Relaxed structures: β-Al0.25Ga1.75O3/β-Al0.75Ga1.25O3 on β-Al0.5In0.25Ga1.25O3(001)

Each layer is strained to the substrate's lattice, and an alloy is one ordered cell. In a superlattice, the layers' middles were held while the interfaces relaxed.

A superlattice of the two layers (Al10Ga30O60), relaxed in r2SCAN:
100
Lattice="12.324 0 0 0 3.054 0 5.2476 0 27.7147" pbc="T T T"
O 1.869 0 0.614
O 7.949 1.527 0.643
Ga 10.927 0 1.173
Ga 4.816 1.527 1.156
O 11.922 1.527 1.449
O 5.814 0 1.455
Al 7.663 0 1.749
Ga 1.533 1.527 1.762
O 9.504 0 2.386
O 3.436 1.527 2.431
O 7.497 1.527 3.11
O 1.362 0 3.161
Ga 3.272 0 3.844
Ga 9.374 1.527 3.806
O 11.299 1.527 4.124
O 5.186 0 4.158
Ga 12.298 0 4.41
Ga 6.177 1.527 4.448
O 9.04 0 4.961
O 2.932 1.527 4.997
O 12.765 0 6.18
O 6.578 1.527 6.239
Ga 9.514 0 6.733
Ga 3.428 1.527 6.765
O 4.43 0 7.04
O 10.508 1.527 7.016
Al 6.278 0 7.339
Ga 12.446 1.527 7.331
O 8.111 0 7.973
O 2.029 1.527 8.013
O 12.281 0 8.736
O 6.1 1.527 8.697
Ga 1.865 0 9.425
Ga 7.979 1.527 9.39
O 3.783 0 9.735
O 9.901 1.527 9.707
Ga 10.898 0 9.992
Ga 4.775 1.527 10.028
O 7.643 0 10.545
O 13.85 1.527 10.578
O 11.367 0 11.764
O 5.176 1.527 11.819
Ga 8.117 0 12.318
Ga 14.337 1.527 12.347
O 3.023 0 12.61
O 9.116 1.527 12.598
Al 4.872 0 12.914
Ga 11.052 1.527 12.915
O 6.706 0 13.551
O 12.951 1.527 13.611
O 10.928 0 14.336
O 4.683 1.527 14.276
Al 12.765 0 14.968
Ga 6.584 1.527 14.969
O 14.615 0 15.257
O 8.522 1.527 15.266
Ga 3.298 1.527 15.546
Ga 9.517 0 15.576
O 6.275 0 16.122
O 12.464 1.527 16.066
O 3.722 1.527 17.329
O 9.926 0 17.361
Ga 12.889 1.527 17.85
Ga 6.765 0 17.888
O 13.898 0 18.134
O 7.779 1.527 18.164
Al 15.761 0 18.421
Al 9.647 1.527 18.457
O 5.295 0 19.059
O 11.475 1.527 19.097
O 9.497 0 19.823
O 15.581 1.527 19.784
Al 11.323 0 20.469
Ga 5.157 1.527 20.48
O 13.174 0 20.758
O 7.096 1.527 20.784
Ga 14.185 1.527 21.047
Ga 8.099 0 21.081
O 4.844 0 21.629
O 11.029 1.527 21.568
O 14.612 1.527 22.83
O 8.501 0 22.867
Ga 5.336 0 23.393
Ga 11.459 1.527 23.353
O 12.466 0 23.636
O 6.351 1.527 23.673
Al 14.326 0 23.924
Al 8.225 1.527 23.962
O 16.186 0 24.559
O 10.05 1.527 24.607
O 8.074 0 25.327
O 14.144 1.527 25.284
Al 9.905 0 25.986
Ga 16.038 1.527 25.976
O 11.757 0 26.275
O 5.652 1.527 26.287
Ga 6.659 0 26.558
Ga 12.768 1.527 26.571
O 15.706 0 27.118
O 9.622 1.527 27.085
